Relaxed structures: F-43m TaRuSb(100) on F-43m InP(100)

2 cells of TaRuSb(100) on 2 of InP(100), with [001] along [001]; the film is strained by −4.1% and −4.1% in the plane and +4.2% along its normal. The learned potential PET-MAD placed the film on the substrate, for up to three pairs of terminations. DFT then relaxed up to 6 Å on each side of the interface, with the rest of the substrate held and the rest of the film rigid, and the same atoms of each slab alone.

The interface (16 In, 16 P, 16 Ru, 16 Sb and 16 Ta atoms), relaxed in r2SCAN+rVV10:
80
Lattice="4.162 4.162 0 -4.162 4.162 0 0 0 61.44" pbc="T T F"
In -0.001 0.005 6.929
P 0.001 2.387 7.136
P 0.001 5.946 7.134
In -2.08 6.242 8.689
In 2.078 6.242 8.69
P -2.088 4.161 10.177
P 2.088 4.16 10.177
In 0 0 11.64
In 0 4.162 11.64
P 0 2.081 13.112
P 0 6.243 13.112
In -2.081 2.081 14.584
In 2.081 2.081 14.584
P -2.081 4.162 16.055
P 2.081 4.162 16.055
In 0 0 17.526
In 0 4.162 17.526
P 0 2.081 18.998
P 0 6.243 18.998
In -2.081 2.081 20.47
In 2.081 2.081 20.47
P -2.081 4.162 21.941
P 2.081 4.162 21.941
In 0 0 23.413
In 0 4.162 23.413
P -0.002 2.086 24.892
P -0.002 6.238 24.892
In 2.079 2.082 26.375
In 2.079 6.244 26.375
P -2.375 4.163 27.886
P 2.369 4.163 27.886
In -0.003 4.159 28.563
Ru 4.159 4.162 29.395
Sb -0.004 2.111 30.807
Ta -2.025 4.162 30.769
Ta 2.018 4.162 30.768
Sb -0.004 6.213 30.806
Ru 2.078 2.081 32.421
Ru 2.077 6.243 32.421
Ta -0.004 2.086 34.01
Sb -2.086 4.162 34.014
Sb 2.078 4.162 34.014
Ta -0.004 6.238 34.01
Ru -0.004 4.162 35.614
Ru 4.158 4.162 35.614
Sb -0.003 2.082 37.213
Ta -2.085 4.159 37.212
Ta 2.077 4.159 37.212
Sb -0.003 6.244 37.213
Ru 2.077 2.081 38.812
Ru 2.077 6.243 38.812
Ta -0.004 2.078 40.41
Sb -2.084 4.163 40.411
Sb 2.078 4.163 40.411
Ta -0.004 6.24 40.41
Ru -0.004 4.162 42.011
Ru 4.158 4.162 42.011
Sb -0.003 2.082 43.61
Ta -2.085 4.159 43.609
Ta 2.077 4.159 43.609
Sb -0.003 6.244 43.61
Ru 2.077 2.081 45.209
Ru 2.077 6.243 45.209
Ta -0.004 2.078 46.807
Sb -2.084 4.163 46.809
Sb 2.078 4.163 46.809
Ta -0.004 6.24 46.807
Ru -0.004 4.162 48.408
Ru 4.158 4.162 48.408
Sb -0.003 2.083 49.97
Ta -2.091 4.161 50.019
Ta 2.083 4.161 50.021
Sb -0.003 6.243 49.968
Ru 2.076 2.083 51.576
Ru 2.077 6.246 51.576
Ta -0.004 2.24 53.058
Ta -0.005 6.083 53.056
Sb -2.382 4.164 53.439
Sb 2.373 4.165 53.434
Ru -0.004 4.167 54.527

The strained slab of F-43m TaRuSb(100) alone (16 Ru, 16 Sb and 16 Ta atoms), relaxed in r2SCAN+rVV10:
48
Lattice="4.162 4.162 0 -4.162 4.162 0 0 0 38.4" pbc="T T F"
Ru 4.157 4.16 6.626
Sb -0.006 2.383 7.744
Sb -0.006 5.938 7.745
Ta -2.281 4.16 8.131
Ta 2.27 4.16 8.131
Ru 2.075 2.079 9.614
Ru 2.076 6.241 9.614
Ta -0.005 2.083 11.169
Sb -2.084 4.16 11.225
Sb 2.073 4.16 11.225
Ta -0.006 6.237 11.169
Ru -0.005 4.16 12.802
Ru 4.157 4.16 12.802
Sb -0.005 2.08 14.402
Ta -2.087 4.157 14.4
Ta 2.075 4.157 14.4
Sb -0.005 6.242 14.402
Ru 2.076 2.079 16.001
Ru 2.076 6.241 16.001
Ta -0.006 2.076 17.599
Sb -2.086 4.161 17.6
Sb 2.076 4.161 17.6
Ta -0.006 6.238 17.599
Ru -0.005 4.16 19.199
Ru 4.157 4.16 19.199
Sb -0.005 2.08 20.799
Ta -2.087 4.157 20.798
Ta 2.075 4.157 20.798
Sb -0.005 6.242 20.799
Ru 2.076 2.079 22.398
Ru 2.076 6.241 22.398
Ta -0.006 2.076 23.996
Sb -2.086 4.161 23.997
Sb 2.076 4.161 23.997
Ta -0.006 6.238 23.996
Ru -0.005 4.16 25.596
Ru 4.157 4.16 25.596
Sb -0.004 2.08 27.158
Ta -2.092 4.159 27.208
Ta 2.081 4.159 27.209
Sb -0.005 6.241 27.157
Ru 2.075 2.081 28.764
Ru 2.075 6.244 28.765
Ta -0.006 2.237 30.247
Ta -0.007 6.081 30.244
Sb -2.384 4.162 30.628
Sb 2.371 4.163 30.622
Ru -0.006 4.165 31.715

The interface (16 In, 16 P, 16 Ru, 16 Sb and 16 Ta atoms), relaxed in r2SCAN+rVV10:
80
Lattice="4.162 4.162 0 -4.162 4.162 0 0 0 64" pbc="T T F"
P 0.004 6.188 7.289
In -1.606 6.25 9.111
In 1.603 6.253 9.122
P -2.086 4.17 10.523
P 2.081 4.167 10.52
In -0.003 0.025 12.018
In -0.002 4.137 12.014
P 0 2.081 13.483
P 0 6.243 13.483
In -2.081 2.081 14.954
In 2.081 2.081 14.954
P -2.081 4.162 16.426
P 2.081 4.162 16.426
In 0 0 17.897
In 0 4.162 17.897
P 0 2.081 19.369
P 0 6.243 19.369
In -2.081 2.081 20.84
In 2.081 2.081 20.84
P -2.081 4.162 22.312
P 2.081 4.162 22.312
In 0 0 23.783
In 0 4.162 23.783
P 0 2.081 25.255
P 0 6.243 25.255
In -2.053 2.083 26.706
In 2.054 2.082 26.778
P -2.031 4.114 28.203
P 2.132 4.213 28.201
In 0.07 4.508 29.721
In 0.067 7.975 29.724
P 0.712 2.083 30.718
Ru -1.094 6.238 31.494
Sb -1.332 4.094 32.971
Sb 2.83 4.221 32.972
Ta 0.825 6.239 33.036
Ta 0.732 2.076 33.082
Ru -3.429 4.146 34.654
Ru 0.733 4.168 34.653
Ta -1.34 4.159 36.23
Ta 2.822 4.155 36.23
Sb 0.743 2.076 36.255
Sb 0.745 6.238 36.255
Ru -1.338 2.076 37.85
Ru -1.338 6.238 37.85
Ta 0.743 2.073 39.449
Sb -1.337 4.158 39.45
Sb 2.825 4.158 39.45
Ta 0.743 6.235 39.449
Ru -3.419 4.157 41.049
Ru 0.743 4.157 41.049
Sb 0.744 2.077 42.648
Ta -1.338 4.154 42.647
Ta 2.824 4.154 42.647
Sb 0.744 6.239 42.648
Ru -1.338 2.076 44.247
Ru -1.338 6.238 44.247
Ta 0.743 2.073 45.846
Sb -1.337 4.158 45.847
Sb 2.825 4.158 45.847
Ta 0.743 6.235 45.846
Ru -3.419 4.157 47.446
Ru 0.743 4.157 47.446
Sb 0.744 2.077 49.045
Ta -1.338 4.154 49.044
Ta 2.824 4.154 49.044
Sb 0.744 6.239 49.045
Ru -1.338 2.076 50.644
Ru -1.338 6.238 50.644
Sb -1.337 4.157 52.205
Sb 2.825 4.159 52.206
Ta 0.749 2.075 52.257
Ta 0.737 6.237 52.256
Ru -3.42 4.159 53.812
Ru 0.743 4.16 53.813
Ta -1.339 3.997 55.292
Ta 2.824 4.315 55.295
Sb 1.039 2.079 55.671
Sb 0.446 6.24 55.676
Ru -1.338 2.081 56.764
